Relaxed structures from a DFT study of RuO(CH2CHCHCH2) adsorbed on Ru(0001)

They can include metastable forms and reference structures, such as a clean host or a free molecule. Learned potentials proposed many of the starting structures, and made any amorphous part.

A slab (C4H6ORu65), relaxed in rev-vdW-DF2 with the first 32 atoms held:
76
Lattice="10.8425 0 0 -5.4212 9.3898 0 0 0 25" pbc="T T F"
Ru 0 1.565 6
Ru 2.711 1.565 6
Ru 5.421 1.565 6
Ru 8.132 1.565 6
Ru -1.355 3.912 6
Ru 1.355 3.912 6
Ru 4.066 3.912 6
Ru 6.777 3.912 6
Ru -2.711 6.26 6
Ru 0 6.26 6
Ru 2.711 6.26 6
Ru 5.421 6.26 6
Ru -4.066 8.607 6
Ru -1.355 8.607 6
Ru 1.355 8.607 6
Ru 4.066 8.607 6
Ru 1.355 0.783 8.138
Ru 4.066 0.783 8.138
Ru 6.777 0.783 8.138
Ru 9.487 0.783 8.138
Ru 0 3.13 8.138
Ru 2.711 3.13 8.138
Ru 5.421 3.13 8.138
Ru 8.132 3.13 8.138
Ru -1.355 5.477 8.138
Ru 1.355 5.477 8.138
Ru 4.066 5.477 8.138
Ru 6.777 5.477 8.138
Ru -2.711 7.825 8.138
Ru 0 7.825 8.138
Ru 2.711 7.825 8.138
Ru 5.421 7.825 8.138
Ru 6.791 3.91 10.246
Ru -1.352 8.592 10.235
Ru 0.006 1.563 10.264
Ru 2.721 1.557 10.26
Ru 5.43 1.56 10.285
Ru 8.136 1.558 10.275
Ru -1.359 3.922 10.273
Ru 1.367 3.906 10.267
Ru 4.072 3.906 10.285
Ru 0.008 6.248 10.278
Ru -2.709 6.261 10.265
Ru 2.71 6.259 10.265
Ru 5.42 6.255 10.273
Ru -4.064 8.609 10.265
Ru 1.361 8.61 10.271
Ru 4.074 8.604 10.257
Ru 9.459 0.777 12.313
Ru 8.154 3.144 12.317
Ru -0.023 3.154 12.342
Ru -1.373 5.495 12.328
Ru 1.355 5.522 12.32
Ru 4.065 5.524 12.336
Ru 6.764 5.463 12.328
Ru -2.693 7.837 12.321
Ru 0.002 7.793 12.319
Ru 2.713 7.823 12.322
Ru 5.417 7.801 12.321
Ru 3.934 0.675 12.375
Ru 6.861 0.731 12.42
Ru 1.316 0.755 12.38
Ru 2.705 3.136 12.437
Ru 5.441 3.314 12.387
Ru 4.949 1.827 14.159
C 1.2 2.43 14.316
H 0.265 3.079 14.333
O 6.528 0.906 14.364
C 0.966 1.014 14.5
C 2.391 3.155 14.679
H -0.061 0.748 14.782
H 2.255 4.237 14.799
H 1.719 0.437 15.047
C 3.488 2.557 15.455
H 3.198 1.672 16.047
H 4.019 3.299 16.072

A slab (C4H6ORu65), relaxed in rev-vdW-DF2 with the first 32 atoms held:
76
Lattice="10.8425 0 0 -5.4212 9.3898 0 0 0 25" pbc="T T F"
Ru 0 1.565 6
Ru 2.711 1.565 6
Ru 5.421 1.565 6
Ru 8.132 1.565 6
Ru -1.355 3.912 6
Ru 1.355 3.912 6
Ru 4.066 3.912 6
Ru 6.777 3.912 6
Ru -2.711 6.26 6
Ru 0 6.26 6
Ru 2.711 6.26 6
Ru 5.421 6.26 6
Ru -4.066 8.607 6
Ru -1.355 8.607 6
Ru 1.355 8.607 6
Ru 4.066 8.607 6
Ru 1.355 0.783 8.138
Ru 4.066 0.783 8.138
Ru 6.777 0.783 8.138
Ru 9.487 0.783 8.138
Ru 0 3.13 8.138
Ru 2.711 3.13 8.138
Ru 5.421 3.13 8.138
Ru 8.132 3.13 8.138
Ru -1.355 5.477 8.138
Ru 1.355 5.477 8.138
Ru 4.066 5.477 8.138
Ru 6.777 5.477 8.138
Ru -2.711 7.825 8.138
Ru 0 7.825 8.138
Ru 2.711 7.825 8.138
Ru 5.421 7.825 8.138
Ru 6.796 3.912 10.248
Ru 0.018 1.569 10.281
Ru 2.717 1.56 10.26
Ru 5.42 1.556 10.266
Ru 8.12 1.558 10.284
Ru -1.343 3.903 10.268
Ru 1.364 3.914 10.275
Ru 4.069 3.916 10.271
Ru -2.705 6.262 10.261
Ru 0.016 6.253 10.271
Ru 2.72 6.253 10.281
Ru 5.427 6.256 10.263
Ru -4.06 8.609 10.27
Ru -1.335 8.596 10.258
Ru 1.356 8.611 10.279
Ru 4.081 8.6 10.258
Ru 1.335 0.759 12.328
Ru -0.003 3.139 12.326
Ru 8.176 3.17 12.325
Ru -1.344 5.479 12.327
Ru 1.374 5.453 12.33
Ru 4.089 5.486 12.336
Ru 6.79 5.492 12.324
Ru -2.704 7.82 12.321
Ru -0.024 7.782 12.327
Ru 2.711 7.822 12.348
Ru 5.452 7.795 12.319
Ru 3.984 0.723 12.396
Ru 6.864 0.709 12.42
Ru 9.488 0.799 12.351
Ru 2.748 3.125 12.412
Ru 5.476 3.242 12.362
O 3.341 1.893 13.954
C 8.103 0.096 14.133
Ru 5.345 1.869 14.239
H 9.109 0.594 14.347
H 2.822 8.387 14.372
C 7.048 0.659 15.016
H 7.83 2.684 15.3
H 1.007 9.286 15.508
C 7.04 1.976 15.571
C 5.867 2.413 16.265
H 5.799 3.459 16.567
H 5.313 1.711 16.897

A slab (C4H6ORu65), relaxed in rev-vdW-DF2 with the first 32 atoms held:
76
Lattice="10.8425 0 0 -5.4212 9.3898 0 0 0 25" pbc="T T F"
Ru 0 1.565 6
Ru 2.711 1.565 6
Ru 5.421 1.565 6
Ru 8.132 1.565 6
Ru -1.355 3.912 6
Ru 1.355 3.912 6
Ru 4.066 3.912 6
Ru 6.777 3.912 6
Ru -2.711 6.26 6
Ru 0 6.26 6
Ru 2.711 6.26 6
Ru 5.421 6.26 6
Ru -4.066 8.607 6
Ru -1.355 8.607 6
Ru 1.355 8.607 6
Ru 4.066 8.607 6
Ru 1.355 0.783 8.138
Ru 4.066 0.783 8.138
Ru 6.777 0.783 8.138
Ru 9.487 0.783 8.138
Ru 0 3.13 8.138
Ru 2.711 3.13 8.138
Ru 5.421 3.13 8.138
Ru 8.132 3.13 8.138
Ru -1.355 5.477 8.138
Ru 1.355 5.477 8.138
Ru 4.066 5.477 8.138
Ru 6.777 5.477 8.138
Ru -2.711 7.825 8.138
Ru 0 7.825 8.138
Ru 2.711 7.825 8.138
Ru 5.421 7.825 8.138
Ru -1.362 8.61 10.248
Ru 4.084 8.61 10.249
Ru 0.006 1.563 10.278
Ru 2.712 1.567 10.279
Ru 5.441 1.555 10.272
Ru 8.122 1.557 10.277
Ru -1.349 3.901 10.279
Ru 1.363 3.907 10.252
Ru 4.07 3.901 10.279
Ru 6.783 3.905 10.269
Ru -2.706 6.255 10.267
Ru 0.01 6.258 10.267
Ru 2.713 6.254 10.265
Ru 5.427 6.254 10.265
Ru -4.058 8.6 10.265
Ru 1.364 8.607 10.271
Ru 1.358 0.734 12.326
Ru 4.043 0.8 12.317
Ru 9.517 0.794 12.322
Ru 5.429 3.138 12.33
Ru 8.135 3.141 12.331
Ru -1.402 5.48 12.322
Ru 4.117 5.473 12.326
Ru 6.775 5.466 12.33
Ru 2.859 7.742 12.35
Ru -2.694 7.824 12.328
Ru 5.412 7.823 12.324
Ru 6.789 0.84 12.43
Ru 0 3.108 12.357
Ru 2.736 3.12 12.351
Ru -0.131 7.766 12.352
Ru 1.333 5.48 12.458
C 1.3 4.059 14.151
Ru 1.338 8.149 14.193
H 0.45 3.328 14.342
O 6.895 0.605 14.39
H 2.249 3.602 14.52
C 0.953 5.38 14.675
H -0.114 5.51 14.893
H 2.899 6.094 15.371
C 1.823 6.297 15.375
C 1.279 7.332 16.186
H 0.236 7.28 16.512
H 1.95 7.897 16.838

A slab (C4H6ORu65), relaxed in rev-vdW-DF2 with the first 32 atoms held:
76
Lattice="10.8425 0 0 -5.4212 9.3898 0 0 0 25" pbc="T T F"
Ru 0 1.565 6
Ru 2.711 1.565 6
Ru 5.421 1.565 6
Ru 8.132 1.565 6
Ru -1.355 3.912 6
Ru 1.355 3.912 6
Ru 4.066 3.912 6
Ru 6.777 3.912 6
Ru -2.711 6.26 6
Ru 0 6.26 6
Ru 2.711 6.26 6
Ru 5.421 6.26 6
Ru -4.066 8.607 6
Ru -1.355 8.607 6
Ru 1.355 8.607 6
Ru 4.066 8.607 6
Ru 1.355 0.783 8.138
Ru 4.066 0.783 8.138
Ru 6.777 0.783 8.138
Ru 9.487 0.783 8.138
Ru 0 3.13 8.138
Ru 2.711 3.13 8.138
Ru 5.421 3.13 8.138
Ru 8.132 3.13 8.138
Ru -1.355 5.477 8.138
Ru 1.355 5.477 8.138
Ru 4.066 5.477 8.138
Ru 6.777 5.477 8.138
Ru -2.711 7.825 8.138
Ru 0 7.825 8.138
Ru 2.711 7.825 8.138
Ru 5.421 7.825 8.138
Ru -1.346 3.896 10.248
Ru 2.716 1.548 10.281
Ru 0.014 1.559 10.268
Ru 5.423 1.559 10.27
Ru 8.133 1.559 10.261
Ru 1.356 3.926 10.284
Ru 4.08 3.903 10.258
Ru 6.783 3.91 10.263
Ru -2.712 6.255 10.271
Ru 0.007 6.266 10.266
Ru 2.708 6.257 10.279
Ru 5.432 6.255 10.282
Ru -4.062 8.599 10.274
Ru -1.348 8.605 10.26
Ru 1.375 8.596 10.258
Ru 4.08 8.597 10.271
Ru 1.347 0.78 12.326
Ru 4.076 0.812 12.329
Ru 6.784 0.779 12.321
Ru 9.491 0.772 12.327
Ru -0.012 3.072 12.325
Ru 5.462 3.118 12.319
Ru 8.125 3.111 12.324
Ru 4.068 5.479 12.349
Ru 6.78 5.453 12.337
Ru 5.452 7.821 12.331
Ru 2.735 7.867 12.327
Ru 2.696 3.121 12.351
Ru -1.426 5.374 12.361
Ru 1.462 5.438 12.421
Ru -2.688 7.795 12.412
Ru 0.011 7.926 12.396
O -1.325 7.898 13.954
C 2.61 4.673 14.136
Ru -0.303 6.174 14.239
H 2.683 3.553 14.35
H 3.632 5.102 14.374
C 1.594 5.304 15.017
H 0.232 3.614 15.3
H 1.944 6.223 15.509
C 0.45 4.652 15.571
C -0.518 5.448 16.262
H -1.459 4.984 16.562
H -0.189 6.28 16.896

A slab (C4H6ORu65), relaxed in rev-vdW-DF2 with the first 32 atoms held:
76
Lattice="10.8425 0 0 -5.4212 9.3898 0 0 0 25" pbc="T T F"
Ru 0 1.565 6
Ru 2.711 1.565 6
Ru 5.421 1.565 6
Ru 8.132 1.565 6
Ru -1.355 3.912 6
Ru 1.355 3.912 6
Ru 4.066 3.912 6
Ru 6.777 3.912 6
Ru -2.711 6.26 6
Ru 0 6.26 6
Ru 2.711 6.26 6
Ru 5.421 6.26 6
Ru -4.066 8.607 6
Ru -1.355 8.607 6
Ru 1.355 8.607 6
Ru 4.066 8.607 6
Ru 1.355 0.783 8.138
Ru 4.066 0.783 8.138
Ru 6.777 0.783 8.138
Ru 9.487 0.783 8.138
Ru 0 3.13 8.138
Ru 2.711 3.13 8.138
Ru 5.421 3.13 8.138
Ru 8.132 3.13 8.138
Ru -1.355 5.477 8.138
Ru 1.355 5.477 8.138
Ru 4.066 5.477 8.138
Ru 6.777 5.477 8.138
Ru -2.711 7.825 8.138
Ru 0 7.825 8.138
Ru 2.711 7.825 8.138
Ru 5.421 7.825 8.138
Ru 8.149 1.564 10.242
Ru 0.005 1.553 10.271
Ru 2.719 1.561 10.265
Ru 5.43 1.554 10.273
Ru -1.343 3.912 10.274
Ru 1.36 3.897 10.277
Ru 4.08 3.905 10.272
Ru 6.772 3.907 10.272
Ru -2.701 6.252 10.266
Ru 0.005 6.262 10.279
Ru 2.72 6.252 10.27
Ru 5.425 6.257 10.263
Ru -4.061 8.598 10.273
Ru -1.345 8.602 10.265
Ru 1.366 8.604 10.255
Ru 4.07 8.604 10.276
Ru 1.388 0.776 12.329
Ru 9.469 0.788 12.327
Ru -0.008 3.095 12.329
Ru 2.685 3.141 12.322
Ru 8.165 3.148 12.319
Ru -1.391 5.433 12.318
Ru 4.085 5.484 12.32
Ru 6.785 5.498 12.325
Ru -2.743 7.812 12.327
Ru 2.733 7.821 12.337
Ru 5.421 7.822 12.328
Ru 3.952 0.693 12.377
Ru 6.892 0.747 12.37
Ru 5.405 3.217 12.4
Ru 1.369 5.455 12.35
Ru -0.004 7.791 12.46
C 1.129 6.928 14.177
Ru 5.557 1.235 14.263
O 5.269 3.03 14.377
H 1.199 5.811 14.364
H 2.057 7.415 14.539
C -0.132 7.498 14.631
H -0.944 6.785 14.816
C -0.221 8.731 15.413
H 1.934 9.109 15.703
C 6.336 0.08 15.852
H -1.181 8.882 15.919
H 6.213 0.73 16.726
